Relaxed structures: amorphous SiO2/HfO2 with an oxide layer of 50% Nd and 50% Sr

Each slab has the added oxide between SiO2 below and HfO2 above. Learned potentials melted, quenched and relaxed it. DFT then relaxed only its middle, for up to 12 steps.

A slab (Hf24Nd4O106Si24Sr4), relaxed in r2SCAN:
162
Lattice="10.5 0 0 0 10.5 0 0 0 29" pbc="T T F"
O 7.549 8.555 5.083
O 10.416 8.448 5.219
O 9.002 6.321 5.264
O 5.518 10.246 5.427
O 6.22 2.295 5.614
Si 8.935 7.883 5.624
O 3.552 1.296 5.724
O 8.865 1.651 5.807
O 2.268 9.375 5.836
O 2.024 6.709 5.876
O 0.997 1.225 5.953
O 0.493 4.634 6.022
Si 5.123 1.172 6.104
O 8.237 4.099 6.074
Si 1.264 8.144 6.123
Si 6.49 9.203 6.161
Si 7.66 2.62 6.326
Si 9.44 5.14 6.292
Si 2.34 0.419 6.358
Si 1.809 5.321 6.743
Si 10.136 1.412 6.777
O 3.163 4.462 7.045
O 5.609 8.139 7.017
O 8.773 8.165 7.232
O 7.305 10.165 7.21
O 9.89 0.076 7.656
O 5.156 1.197 7.742
O 0.75 8.021 7.672
O 10.246 2.674 7.806
O 9.471 5.821 7.77
O 7.465 2.416 7.93
Si 8.641 9.618 7.934
O 2.434 0.303 7.968
O 1.423 5.681 8.296
O 5.323 3.706 8.442
Si 4.047 4.688 8.437
O 4.529 6.225 8.448
Si 0.167 6.698 8.468
Si 5.025 7.752 8.493
Si 6.013 2.256 8.639
O 3.753 8.69 8.909
Si 2.938 10.032 9.337
Si 10.246 2.763 9.425
O 6.294 7.811 9.475
O 8.398 9.421 9.506
O 9.571 4.173 9.831
O 3.247 4.448 9.803
O 1.282 2.75 9.953
O 10.319 6.809 10.051
O 3.94 0.553 10.182
O 9.42 1.618 10.245
O 6.174 1.853 10.179
Si 7.233 8.717 10.436
O 1.841 9.766 10.494
Si 2.145 3.864 10.786
Si 9.999 5.357 10.82
Si 5.369 0.703 11.01
O 6.18 9.835 10.998
O 1.022 4.984 11.36
O 7.881 8.022 11.686
Si 9.464 1.22 11.817
O 3.585 7.123 11.785
O 8.891 5.565 11.906
O 2.825 3.221 12.065
O 6.07 5.98 12.14
Nd 1.537 7.819 12.085
Nd 2.526 0.888 12.313
O 8.275 0.485 12.453
O 4.925 1.11 12.48
O 0.286 1.652 12.526
Si 7.545 5.835 12.825
Si 4.711 6.659 12.855
O 1.745 9.654 13.533
Sr 5.139 3.284 13.63
O 7.401 4.357 13.562
Nd 7.301 9.097 13.721
O 4.07 5.5 13.829
O 5.16 7.909 13.797
Sr 1.609 4.313 13.943
O 1.037 6.656 13.935
O 7.902 6.844 14.015
O 9.535 8.991 14.597
O 9.765 4.342 14.768
O 3.278 2.372 14.895
Si 8.221 3.893 14.949
O 7.63 2.444 15.22
Hf 0.637 9.885 15.191
Nd 9.777 6.716 15.315
Sr 3.613 7.06 15.635
O 0.956 1.224 15.804
O 7.068 9.137 16.054
O 7.724 4.948 16.156
O 1.643 8.476 16.157
O 2.318 4.545 16.371
Hf 2.296 2.4 16.558
Sr 6.811 1.177 17.005
O 10.264 9.784 17.528
O 5.335 6.588 17.607
O 4.959 9.849 17.562
O 5.751 3.389 17.726
O 0.074 6.538 17.71
Hf 6.496 8.506 17.753
O 0.701 3.254 17.888
Hf 6.831 5.078 17.887
Hf 1.566 5.089 18.111
Hf 1.2 8.481 18.11
O 3.391 1.798 18.201
O 2.633 6.948 18.287
O 7.797 6.964 18.337
O 8.6 1.657 18.538
O 7.574 9.705 18.876
O 8.403 4.59 19.066
O 2.359 9.687 19.06
Hf 9.378 10.371 19.215
Hf 9.793 3.01 19.28
Hf 4.525 3.109 19.26
O 3.146 4.651 19.265
Hf 4.173 10.299 19.267
Hf 4.265 6.515 19.367
Hf 9.376 6.452 19.385
O 5.611 4.983 19.814
O 10.388 8.31 19.774
O 5.132 8.367 19.758
O 0.217 1.332 19.925
O 5.392 1.38 19.872
O 0.303 4.965 19.852
O 4.227 3.135 21.49
O 9.479 3.139 21.48
O 4.229 6.632 21.489
O 9.48 6.631 21.48
O 4.232 10.132 21.488
O 9.483 10.13 21.48
O 1.507 3.127 21.682
O 6.754 3.131 21.685
O 1.507 6.627 21.684
O 6.756 6.63 21.685
O 1.51 10.127 21.679
O 6.757 10.13 21.68
Hf 0.397 1.376 21.964
Hf 5.644 1.379 21.973
Hf 0.394 4.877 21.967
Hf 5.642 4.881 21.975
Hf 0.397 8.376 21.964
Hf 5.645 8.38 21.973
Hf 2.978 3.126 23.074
Hf 8.232 3.13 23.067
Hf 2.979 6.626 23.074
Hf 8.233 6.628 23.068
Hf 2.979 10.126 23.071
Hf 8.233 10.128 23.065
O 4.275 1.38 23.445
O 9.527 1.382 23.434
O 4.273 4.881 23.448
O 9.525 4.882 23.441
O 4.275 8.379 23.445
O 9.527 8.378 23.436
O 1.833 1.375 23.495
O 7.088 1.379 23.495
O 1.832 4.875 23.497
O 7.085 4.88 23.498
O 1.833 8.378 23.495
O 7.087 8.381 23.496

A slab (Hf24Nd4O106Si24Sr4), relaxed in r2SCAN:
162
Lattice="10.5 0 0 0 10.5 0 0 0 29" pbc="T T F"
O 5.884 4.93 5.073
O 6.747 2.186 5.16
O 7.482 9.965 5.226
O 4.007 6.961 5.358
O 6.456 7.503 5.371
O 4.28 2.982 5.522
O 2.395 1.121 5.642
O 2.08 8.963 5.566
Si 5.82 3.424 5.729
O 1.711 3.65 5.726
O 1.597 6.34 5.695
Si 5.43 6.338 5.801
Si 7.099 0.85 6.026
Si 2.645 7.499 6.047
Si 7.484 8.54 6.037
O 9.919 5.189 6.145
O 8.898 7.745 6.084
Si 2.865 2.581 6.162
Si 1.023 4.974 6.337
Si 1.762 10.338 6.396
O 0.201 0.15 6.726
O 5.765 0.5 6.926
O 8.332 1.097 7.046
Si 9.241 6.435 6.974
O 6.34 3.605 7.27
O 5.428 6.012 7.416
O 7.07 8.876 7.586
O 7.943 5.783 7.666
O 2.886 7.628 7.652
O 3.097 2.569 7.762
O 2.472 10.2 7.84
Si 9.657 0.679 7.856
O 1.308 4.886 7.939
Si 6.574 5.019 8.053
O 10.321 6.966 8.096
Si 6.027 9.979 8.176
Si 3.154 8.936 8.574
O 10.076 2.051 8.651
O 4.735 9.194 8.704
O 9.439 10.001 8.94
Si 0.62 5.88 9.014
O 6.704 0.173 9.43
Si 3.347 2.36 9.374
O 6.596 4.88 9.639
O 4.453 3.473 9.868
O 9.985 5.17 9.905
O 3.918 0.962 9.99
O 1.87 2.706 9.999
O 1.603 6.631 10.018
O 2.374 8.935 9.99
Si 0.339 2.186 10.118
O 7.059 2.514 10.453
Sr 7.949 6.866 10.545
Si 9.764 10.094 10.531
Si 5.938 3.697 10.633
O 0.431 0.682 10.756
Si 7.021 0.928 10.812
O 5.665 7.222 11.007
Si 1.441 8.011 10.953
O 10.333 8.618 10.951
O 10.018 3.029 11.236
O 8.418 0.165 11.284
Si 10.2 4.681 11.516
Si 4.226 0.465 11.596
O 5.838 0.848 11.898
Nd 3.573 5.587 11.867
O 4.294 9.373 11.86
O 1.231 4.754 11.955
O 5.632 4.256 12.062
O 9.089 5.568 12.258
Si 5.296 8.114 12.34
O 1.879 7.624 12.392
O 3.218 1.281 12.478
O 6.611 8.674 13.157
Nd 1.782 2.834 13.332
O 4.429 7.117 13.316
O 3.279 4.365 13.663
Sr 8.716 6.773 14.356
O 10.332 3.162 14.625
Sr 2.499 7.074 14.81
O 0.365 5.817 14.986
Nd 6.311 10.107 14.995
Sr 5.154 3.796 15.064
O 1.788 1.505 15.283
O 4.773 1.37 15.454
Si 10.274 4.453 15.613
O 7.71 1.231 15.671
O 7.982 8.636 15.717
Nd 10.054 1.115 15.814
O 8.635 4.761 15.848
O 3.168 9.372 16.049
O 3.689 5.482 16.253
Hf 3.214 0.957 16.466
O 0.693 4.121 17.011
O 9.268 2.619 17.35
O 0.94 10.256 17.416
O 6.524 3.382 17.491
O 6.592 6.652 17.51
O 9.165 6.767 17.476
O 6.325 10.074 17.463
Hf 2.546 4.861 17.64
O 1.622 6.893 17.605
O 8.877 10.339 17.6
O 3.587 2.937 17.681
Hf 7.902 5.071 17.713
Hf 7.938 8.451 17.691
Hf 7.595 1.467 17.753
Hf 2.383 8.83 17.835
O 3.473 0.154 18.39
O 4.1 8.206 18.75
Hf 10.362 3.145 19.045
Hf 5.133 3.364 18.984
Hf 0.025 6.741 18.997
O 4.016 5.134 19.07
Hf 5.332 6.675 19.087
Hf 5.181 10.02 19.089
Hf 10.265 10.37 19.123
O 9.231 4.899 19.167
O 9.324 8.479 19.238
O 6.067 1.477 19.343
O 8.934 1.523 19.475
O 1.078 1.565 19.508
O 1.255 4.911 19.49
O 6.518 4.937 19.52
O 6.548 8.425 19.523
O 1.27 8.575 19.565
O 0.057 3.226 21.187
O 5.308 3.225 21.181
O 0.059 6.724 21.176
O 5.311 6.726 21.174
O 0.061 10.238 21.177
O 5.312 10.236 21.179
O 2.582 3.225 21.381
O 7.833 3.229 21.384
O 2.582 6.722 21.365
O 7.833 6.73 21.372
O 2.586 10.229 21.367
O 7.836 10.232 21.375
Hf 1.466 1.476 21.666
Hf 6.718 1.479 21.669
Hf 1.465 4.973 21.666
Hf 6.718 4.978 21.663
Hf 1.47 8.476 21.654
Hf 6.72 8.48 21.662
Hf 4.053 3.223 22.763
Hf 9.301 3.228 22.77
Hf 4.05 6.723 22.753
Hf 9.302 6.729 22.759
Hf 4.052 10.225 22.758
Hf 9.305 10.229 22.761
O 0.094 1.475 23.14
O 5.342 1.477 23.138
O 0.092 4.98 23.137
O 5.341 4.977 23.13
O 0.093 8.48 23.121
O 5.341 8.477 23.125
O 2.902 1.471 23.192
O 8.154 1.478 23.197
O 2.903 4.978 23.189
O 8.152 4.984 23.191
O 2.903 8.473 23.179
O 8.154 8.479 23.19

A slab (Hf24Nd4O106Si24Sr4), relaxed in r2SCAN:
162
Lattice="10.5 0 0 0 10.5 0 0 0 29" pbc="T T F"
O 0.84 8.941 5.069
O 9.098 7.178 5.311
O 3.725 9.862 5.332
O 5.346 7.885 5.388
O 6.382 10.398 5.522
O 1.665 0.791 5.636
O 8.989 4.465 5.573
O 8.192 1.866 5.728
O 2.261 3.598 5.8
O 4.191 5.452 5.764
O 6.791 5.821 5.788
Si 9.937 8.491 5.848
Si 2.143 9.735 5.773
O 8.937 9.77 5.937
Si 5.168 9.394 5.955
Si 8.383 5.905 6.058
Si 7.77 0.373 6.236
Si 5.375 6.476 6.186
Si 1.586 2.216 6.398
Si 9.028 3.075 6.425
O 0.037 2.566 6.604
Si 2.922 4.879 6.592
O 1.899 6.135 6.831
O 2.336 8.826 7.134
O 10.449 7.977 7.302
Si 1.474 7.513 7.611
O 5.347 9.317 7.584
O 8.534 5.994 7.683
O 7.542 0.557 7.832
O 2.355 1.893 7.784
O 5.153 6.781 7.783
O 8.458 3.424 7.923
O 3.437 4.273 8.023
Si 5.214 8.133 8.699
Si 2.932 2.97 8.838
Si 8.52 4.809 8.793
O 1.643 7.377 9.208
Si 7.184 10.198 9.237
O 6.701 8.572 9.341
O 4.31 2.487 9.533
O 9.887 4.97 9.644
O 5.859 0.425 9.825
O 4.103 8.007 9.848
O 7.341 4.645 9.929
O 1.861 3.385 9.963
O 8.458 10.377 10.182
O 3.223 0.302 10.326
Si 4.576 1.16 10.401
Si 2.776 7.191 10.36
O 3.067 5.627 10.473
O 0.733 10.115 10.863
Nd 9.969 1.474 11.013
Si 2.384 4.348 11.238
Si 9.944 5.245 11.247
O 7.317 2.264 11.392
Si 7.387 3.905 11.376
Si 2.054 0.3 11.472
O 0.895 4.825 11.825
O 8.986 3.992 11.872
O 9.479 6.598 11.862
O 2.297 7.64 11.852
O 4.902 1.5 11.975
O 1.607 1.735 12.02
Sr 8.798 8.892 12.133
O 3.291 3.866 12.384
Si 6.429 1.367 12.512
O 6.369 4.505 12.45
O 2.774 10.039 12.746
O 6.947 10.466 12.95
O 9.765 0.895 13.174
Si 2.139 8.628 13.167
O 0.552 8.729 13.527
O 6.576 2.334 13.883
Sr 0.62 6.212 13.911
Si 6.179 3.992 14.03
Sr 3.106 2.271 14.089
Nd 9.066 2.842 14.399
O 2.857 7.964 14.476
O 4.758 4.152 14.66
O 8.467 9.091 14.662
O 7.464 4.525 14.82
Hf 10.323 10.287 14.886
O 4.606 0.219 15.116
O 1.927 4.735 15.282
O 9.3 6.62 15.266
O 1.689 0.127 15.434
Nd 6.844 0.199 15.605
O 9.028 1.101 15.729
Nd 3.832 6.023 15.737
O 9.821 4.167 15.927
Si 8.905 8.056 15.853
Hf 3.383 9.629 16.043
O 10.131 8.918 16.495
Hf 8.214 5.385 16.698
O 7.618 7.644 16.74
O 5.959 5.521 16.806
O 4.521 8.038 16.768
Hf 0.943 4.619 17.032
O 5.894 2.016 17.117
O 2.345 6.019 17.557
O 1.539 2.896 17.677
O 7.786 3.617 17.75
O 6.521 9.852 17.834
O 9.955 5.871 17.861
O 3.461 10.45 17.855
Hf 6.011 7.403 18.118
Hf 5.806 4.055 18.273
Hf 5.15 0.865 18.461
O 7.516 6.04 18.678
Sr 0.695 9.696 18.806
O 4.265 2.724 18.966
O 4.697 5.977 18.969
O 9.043 0.86 19.209
Hf 2.327 2.648 19.471
Hf 2.754 6.241 19.531
O 9.211 8.309 19.466
Hf 7.84 9.775 19.533
Hf 8.363 2.78 19.582
Hf 9.178 6.256 19.699
O 9.54 4.254 19.941
O 1.763 4.543 19.936
O 1.539 7.713 19.93
O 6.423 8.195 19.914
O 6.498 0.936 19.991
O 1.448 1.046 20.034
O 6.627 3.954 20.013
O 2.692 2.676 21.649
O 7.941 2.688 21.64
O 2.694 6.182 21.647
O 7.944 6.173 21.64
O 2.69 9.679 21.648
O 7.939 9.675 21.64
O 0.167 2.681 21.835
O 5.415 2.681 21.835
O 0.17 6.181 21.84
O 5.417 6.179 21.833
O 0.164 9.681 21.834
O 5.413 9.681 21.836
Hf 1.284 0.93 22.131
Hf 6.53 0.93 22.123
Hf 1.286 4.43 22.131
Hf 6.538 4.43 22.126
Hf 1.286 7.931 22.133
Hf 6.533 7.93 22.122
Hf 3.952 2.678 23.231
Hf 9.199 2.68 23.224
Hf 3.954 6.178 23.229
Hf 9.199 6.178 23.226
Hf 3.949 9.678 23.231
Hf 9.197 9.678 23.223
O 2.658 0.929 23.602
O 7.907 0.931 23.588
O 2.663 4.431 23.601
O 7.91 4.432 23.601
O 2.66 7.931 23.604
O 7.908 7.927 23.592
O 5.1 0.93 23.655
O 10.347 0.929 23.652
O 5.105 4.429 23.653
O 10.352 4.428 23.654
O 5.103 7.928 23.652
O 10.349 7.931 23.656

A slab (Hf24Nd4O106Si24Sr4), relaxed in r2SCAN:
162
Lattice="10.5 0 0 0 10.5 0 0 0 29" pbc="T T F"
O 9.739 0.756 5.079
O 1.187 9.284 5.209
O 9.006 8.667 5.407
O 8.738 3.546 5.506
O 8.251 6.157 5.49
Si 10.173 9.781 5.665
O 3.973 8.956 5.808
O 6.047 0.08 5.924
O 2.245 6.961 5.866
Si 9.345 2.083 5.99
O 5.645 2.652 6.016
O 3.972 4.904 6.015
O 6.487 8.022 6.077
Si 2.411 8.58 6.08
Si 8.047 7.609 6.204
Si 8.325 4.835 6.428
O 3.032 2.526 6.533
Si 5.438 9.182 6.483
Si 4.377 3.445 6.647
Si 6.451 1.424 6.728
O 0.265 2.458 6.656
O 8.058 1.578 6.85
Si 2.793 5.747 6.794
Si 1.647 2.975 7.288
O 1.712 4.614 7.266
O 6.914 4.845 7.274
O 10.213 9.863 7.286
O 9.506 5.06 7.54
O 2.159 9.079 7.616
O 8.411 7.379 7.813
O 3.34 6.514 8.107
O 5.422 9.258 8.127
O 4.755 3.789 8.207
O 0.404 7.352 8.21
Si 0.667 8.96 8.23
O 5.941 1.275 8.261
Si 9.608 6.411 8.438
O 1.731 2.239 8.717
Si 6.05 4.673 8.655
Si 5.393 0.006 9.136
O 5.605 6.105 9.285
Si 4.032 6.42 9.543
O 0.665 9.528 9.721
O 3.989 0.424 9.83
O 6.902 3.908 9.841
O 9.527 6.072 10.009
Si 1.161 2.585 10.203
O 6.391 9.973 10.266
O 10.497 1.517 10.499
O 3.575 7.653 10.538
O 0.59 4.05 10.618
O 3.437 5.303 10.621
O 4.993 2.566 10.874
Si 0.01 10.424 10.895
O 8.955 9.971 10.975
Si 3.88 1.424 11.118
Si 6.538 2.906 11.089
O 2.438 2.242 11.152
Si 10.467 5.467 11.212
O 7.437 1.578 11.265
Si 7.453 10.43 11.374
O 1.24 6.466 11.525
Si 2.846 6.545 11.559
O 0.696 10.259 12.316
O 6.688 3.701 12.516
O 3.984 0.769 12.554
O 9.601 5.426 12.555
O 7.153 9.675 12.753
O 3.46 6.634 13.035
Sr 6.972 6.073 13.244
Sr 1.82 1.529 13.444
Sr 9.382 9.88 13.903
Si 6.983 3.11 14.091
Sr 5.333 10.238 14.209
O 7.575 1.637 14.259
O 7.983 4.269 14.627
Si 3.696 7.138 14.606
O 3.409 8.716 14.805
O 5.548 3.16 14.87
Nd 10.083 5.431 14.925
O 5.241 6.735 14.972
O 10.399 1.353 15.104
O 10.088 7.774 15.286
O 2.902 1.607 15.626
O 1.289 3.975 15.558
O 2.562 6.426 15.556
O 8.412 9.828 16.052
O 5.759 0.801 16.363
Hf 4.463 2.441 16.438
Nd 8.215 1.476 16.532
Hf 1.052 2.033 16.539
O 8.182 6.157 16.46
Nd 1.9 8.62 16.75
Hf 8.865 8.118 16.886
O 4.182 4.388 17.027
Hf 2.189 5.085 17.133
Nd 5.851 5.95 17.261
O 0.208 5.627 17.364
O 0.99 0.307 17.604
O 9.907 2.994 17.607
O 6.871 8.712 17.819
O 7.17 3.925 17.883
O 3.862 9.175 17.919
O 2.095 3.164 17.995
O 10.38 8.551 18.032
Hf 8.963 4.983 18.094
Hf 5.515 10.344 18.165
O 4.325 1.582 18.346
O 2.697 6.785 18.25
O 6.999 1.16 18.742
O 8.239 6.586 18.984
O 5.381 6.86 19.332
Hf 0.205 10.017 19.434
O 9.588 1.169 19.562
Hf 3.662 7.989 19.579
Hf 3.275 2.644 19.732
Hf 0.244 2.717 19.651
Hf 7.055 2.866 19.654
Hf 7.164 8.043 19.741
O 1.751 1.383 20.012
O 8.901 3.942 19.998
O 5.275 3.592 20.104
O 1.944 9.113 20.095
O 8.808 9.199 20.146
O 5.397 9.378 20.086
O 1.859 4.056 20.221
O 0.091 2.74 21.794
O 3.616 2.74 21.796
O 7.104 2.738 21.8
O 0.106 7.99 21.792
O 3.626 7.992 21.789
O 7.116 7.989 21.794
O 0.107 0.018 21.985
O 3.611 0.019 21.983
O 7.11 0.019 21.992
O 0.108 5.266 21.992
O 3.614 5.267 21.993
O 7.11 5.268 21.998
Hf 1.859 4.159 22.277
Hf 5.362 4.154 22.285
Hf 8.856 4.153 22.283
Hf 1.86 9.409 22.269
Hf 5.362 9.405 22.273
Hf 8.858 9.404 22.276
Hf 0.103 1.491 23.377
Hf 3.608 1.49 23.378
Hf 7.106 1.491 23.385
Hf 0.112 6.743 23.378
Hf 3.617 6.745 23.377
Hf 7.114 6.745 23.384
O 1.85 2.789 23.744
O 1.867 8.043 23.741
O 1.857 0.35 23.795
O 5.353 0.344 23.8
O 8.858 0.345 23.803
O 5.356 2.787 23.762
O 8.849 2.788 23.761
O 1.863 5.603 23.801
O 5.361 5.599 23.809
O 8.865 5.597 23.807
O 5.367 8.041 23.753
O 8.863 8.04 23.755

A slab (Hf24Nd4O106Si24Sr4), relaxed in r2SCAN:
162
Lattice="10.5 0 0 0 10.5 0 0 0 29" pbc="T T F"
O 8.508 2.124 5.239
O 8 7.351 5.249
O 0.157 7.94 5.206
O 2.84 7.321 5.289
O 0.565 1.267 5.393
O 2.162 9.77 5.403
O 5.884 2.443 5.478
O 5.411 6.386 5.454
O 3.276 1.653 5.609
O 7.429 4.682 5.607
O 9.048 9.944 5.604
Si 1.643 8.293 5.786
Si 9.534 1 5.872
Si 7.337 3.072 5.912
Si 6.974 6.236 5.925
Si 9.2 8.319 5.855
Si 1.981 0.748 6.018
Si 3.934 6.487 6.148
Si 4.66 1.943 6.428
O 3.195 5.057 6.373
O 4.979 0.571 7.244
O 1.437 8.235 7.383
O 9.583 1.3 7.475
O 7.467 2.858 7.52
O 4.41 3.12 7.517
O 7.012 6.582 7.526
O 9.196 7.953 7.458
O 4.149 7.168 7.59
O 1.915 0.639 7.664
Si 3.121 4.091 7.661
O 1.792 3.168 7.793
O 7.395 0.229 8.09
Si 8.22 1.629 8.278
Si 5.835 0.018 8.497
Si 8.152 7.243 8.487
Si 1.863 1.843 8.755
O 5.563 8.984 8.797
Si 1.645 7.968 8.935
O 3.41 4.913 9.01
Si 4.521 7.792 8.975
O 1.357 6.392 9.231
O 8.107 5.922 9.587
O 3.115 8.356 9.557
O 3.183 1.857 9.697
O 8.046 8.392 9.684
O 5.575 0.933 9.796
O 8.403 2.075 9.801
O 5.179 6.614 9.807
O 0.737 1.804 9.909
O 0.654 8.8 9.903
O 5.195 3.591 9.968
Si 4.581 5.111 10.295
Si 4.644 2.135 10.387
Si 1.713 5.683 10.656
O 0.956 4.275 10.797
Si 7.356 5.574 11.043
Si 8.402 2.593 11.307
Si 0.882 2.705 11.268
O 3.242 5.53 11.268
Si 8.092 8.386 11.309
O 8.017 4.145 11.517
O 5.815 5.244 11.533
Si 0.687 8.45 11.495
O 1.095 6.822 11.719
O 9.885 2.534 11.927
O 7.702 6.922 11.923
O 9.603 8.575 11.934
O 4.614 2.061 11.973
O 7.163 9.534 11.979
O 7.571 1.624 12.287
O 1.584 9.274 12.474
O 1.73 2.423 12.569
Sr 3.206 0.48 13.127
Si 7.334 0.214 13.166
Sr 3.29 6.79 13.39
Nd 5.921 3.142 13.686
O 6.021 0.611 13.997
Nd 10.465 3.49 14.123
O 8.415 10.098 14.208
O 3.846 4.552 14.251
O 3.943 9.052 14.331
Nd 9.85 7.929 14.405
O 9.693 5.593 14.452
O 8.227 3.193 14.703
O 6.417 5.28 14.675
O 1.418 7.689 15.149
Sr 6.302 8.662 15.248
O 0.305 2.026 15.741
Hf 8.097 5.271 15.745
Hf 4.735 4.991 15.919
O 4.439 7.1 15.909
Hf 2.895 8.639 15.932
O 8.399 7.281 15.985
O 5.346 2.982 16.131
Nd 8.535 1.71 16.531
O 2.511 10.498 16.635
O 8.993 4.074 17.139
O 6.359 5.495 17.334
Hf 1.336 1.439 17.357
O 10.112 10.023 17.41
O 3.587 5.342 17.563
O 6.103 8.615 17.603
O 2.83 2.759 17.716
O 6.699 1.042 17.944
Hf 4.854 2.116 17.931
O 2.981 8.091 17.907
Hf 4.775 7.11 18.114
Sr 9.933 7.405 18.223
O 9.92 1.894 18.41
O 0.913 5.398 18.588
O 4.375 0.419 18.839
Hf 9.822 4.062 19.073
Hf 2.613 4.437 19.082
Hf 6.323 9.879 19.093
O 1.518 0.633 19.218
O 8.5 5.777 19.247
Hf 2.829 9.606 19.25
Hf 6.736 4.882 19.291
Hf 10.054 10.465 19.313
O 4.888 3.327 19.458
O 8.251 9.28 19.505
O 8.005 3.274 19.726
O 5.082 5.988 19.655
O 4.695 8.593 19.734
O 0.974 8.717 19.693
O 1.144 3.233 19.766
O 2.918 4.527 21.334
O 6.416 4.534 21.332
O 9.917 4.528 21.329
O 2.919 9.775 21.333
O 6.417 9.783 21.33
O 9.914 9.778 21.33
O 2.916 1.998 21.526
O 6.416 2.006 21.524
O 9.917 2.001 21.526
O 2.916 7.248 21.527
O 6.416 7.256 21.53
O 9.917 7.251 21.521
Hf 1.168 3.115 21.815
Hf 4.666 3.118 21.815
Hf 8.167 3.119 21.813
Hf 1.167 8.364 21.812
Hf 4.665 8.367 21.817
Hf 8.167 8.369 21.813
Hf 2.916 0.529 22.917
Hf 6.416 0.532 22.914
Hf 9.915 0.53 22.915
Hf 2.916 5.778 22.919
Hf 6.416 5.782 22.918
Hf 9.916 5.781 22.913
O 1.166 1.676 23.345
O 4.666 1.678 23.341
O 8.165 1.679 23.339
O 1.166 4.485 23.287
O 4.667 4.486 23.29
O 8.167 4.487 23.287
O 1.163 6.927 23.341
O 4.664 6.928 23.345
O 8.169 6.929 23.34
O 1.165 9.735 23.284
O 4.668 9.736 23.29
O 8.167 9.737 23.288

A slab (Hf24Nd4O106Si24Sr4), relaxed in r2SCAN:
162
Lattice="10.5 0 0 0 10.5 0 0 0 30" pbc="T T F"
O 2.934 7.616 5.401
O 2.021 5.082 5.554
O 2.283 10.496 5.769
O 10.009 3.853 5.92
O 4.697 5.555 5.959
Si 3.159 6.142 6.085
O 1.854 2.555 6.174
O 7.084 4.106 6.175
Si 2.674 8.983 6.283
Si 1.091 3.98 6.353
O 6.705 0.15 6.533
O 4.266 1.364 6.74
O 9.384 10.019 6.73
Si 2.622 1.268 6.753
Si 8.585 3.684 6.766
Si 6.032 5.204 6.849
O 4.204 9.258 6.86
Si 5.177 0.056 7.14
O 8.49 2.088 7.11
O 6.965 6.523 7.102
O 1.292 8.655 7.114
Si 8.154 0.487 7.261
O 9.471 7.399 7.333
Si 10.236 8.835 7.526
O 2.877 6.383 7.672
O 1.141 4.42 7.919
O 8.774 4.814 7.947
Si 8.352 6.4 7.965
O 2.164 1.002 8.312
O 5.543 4.683 8.323
Si 2.068 5.465 8.735
O 5.476 10.496 8.703
O 8.065 0.122 8.839
O 10.206 9.215 9.106
O 10.395 1.287 9.615
O 3.222 4.795 9.614
O 8.133 6.497 9.556
Si 4.804 4.957 9.702
Si 9.446 10.484 9.745
Si 1.551 1.26 9.8
O 1.185 6.284 9.874
Si 6.046 10.375 10.21
O 5.266 6.407 10.261
O 6.667 8.803 10.346
O 6.68 1.394 10.549
O 5.107 3.655 10.601
O 1.91 10.339 10.558
O 2.015 2.479 10.682
O 7.648 3.947 10.898
Si 8.201 5.5 10.856
Si 6.2 7.433 11.135
Si 6.406 2.867 11.224
O 9.727 5.282 11.32
O 9.051 10.23 11.271
O 4.977 10.242 11.432
Si 0.708 6.086 11.454
O 7.344 6.476 11.828
Si 2.161 10.283 12.143
O 1.539 5.034 12.319
O 0.289 7.443 12.294
O 5.384 7.852 12.468
Nd 3.303 3.107 12.578
O 3.003 8.955 12.645
O 5.928 2.75 12.718
Si 4.625 9.287 12.718
O 3.089 0.9 12.793
Si 9.588 10.463 12.786
O 0.712 10.354 12.893
Nd 10.091 3.502 13.087
O 9.043 1.342 13.388
O 9.076 9.156 13.642
Si 10.107 7.787 13.79
O 1.428 2.774 13.853
O 5.181 9.743 14.156
O 9.095 6.638 14.293
Sr 6.618 1.289 14.381
O 0.626 8.139 14.993
Sr 2.881 0.019 15.142
O 3.986 2.534 15.073
Sr 6.917 7.88 15.197
O 9.769 3.925 15.306
O 6.832 3.463 15.447
Nd 1.77 3.214 16.037
Si 8.326 3.57 16.126
Nd 10.037 6.47 16.537
Sr 9.902 10.39 16.486
O 1.395 1.184 16.736
O 8.614 2.064 16.73
Hf 5.076 2.961 16.75
O 6.164 1.11 16.843
O 8.718 8.247 16.784
O 3.565 4.412 17.049
O 8.238 4.962 16.985
O 3.371 9.378 17.175
O 6.312 8.847 17.468
O 3.834 1.604 17.742
Hf 5.066 10.288 17.959
O 6.5 3.425 18.225
O 1.199 6.822 18.289
Hf 7.592 1.696 18.627
O 1.426 3.334 18.552
O 8.703 10.384 18.603
O 9.127 6.534 18.713
Hf 7.891 8.307 18.716
Hf 2.491 8.392 18.688
Hf 2.135 1.34 18.803
Hf 2.964 4.946 18.905
O 3.81 6.767 18.87
O 1.116 10.045 18.905
O 9.015 3.246 18.959
Hf 7.751 4.934 19.059
O 6.616 6.639 19.053
O 5.98 0.722 19.515
O 4.114 3.675 19.694
O 4.219 9.21 19.651
Hf 0.032 3.515 20.179
Hf 0.087 6.794 20.19
O 9.534 8.487 20.159
Hf 5.175 7.374 20.316
O 1.448 5.074 20.402
Hf 9.923 10.429 20.376
O 3.258 1.095 20.523
O 0.734 1.623 20.462
O 6.666 8.856 20.532
O 8.482 1.438 20.619
O 1.871 8.044 20.598
O 9.273 5.115 20.732
O 6.748 4.349 20.763
Hf 4.958 10.45 21.315
Hf 4.954 3.686 21.497
O 4.018 5.678 21.452
O 5.734 1.886 21.916
O 6.419 6.757 21.891
O 4.39 8.296 22.08
O 0.863 10.104 22.079
O 0.498 3.46 22.204
O 0.717 6.72 22.218
O 8.874 10.079 22.202
Hf 2.075 1.468 22.341
Hf 7.68 1.325 22.493
O 3.123 3.286 22.493
Hf 2.017 5.08 22.518
Hf 7.713 5.148 22.458
O 8.76 6.938 22.456
Hf 2.306 8.504 22.527
O 8.369 3.244 22.697
O 3.301 10.428 22.765
Hf 7.376 8.447 22.863
O 6.373 10.241 22.861
O 5.804 4.66 23.238
Hf 4.931 6.524 23.317
O 2.936 6.671 23.579
Hf 10.181 10.177 23.791
Hf 10.006 3.292 23.898
Hf 10.12 6.83 23.917
O 0.894 1.509 24.003
O 8.889 1.327 24.185
O 0.886 4.935 24.227
O 8.91 5.118 24.238
O 0.975 8.556 24.157
O 6.206 7.651 24.268
O 8.947 8.588 24.342
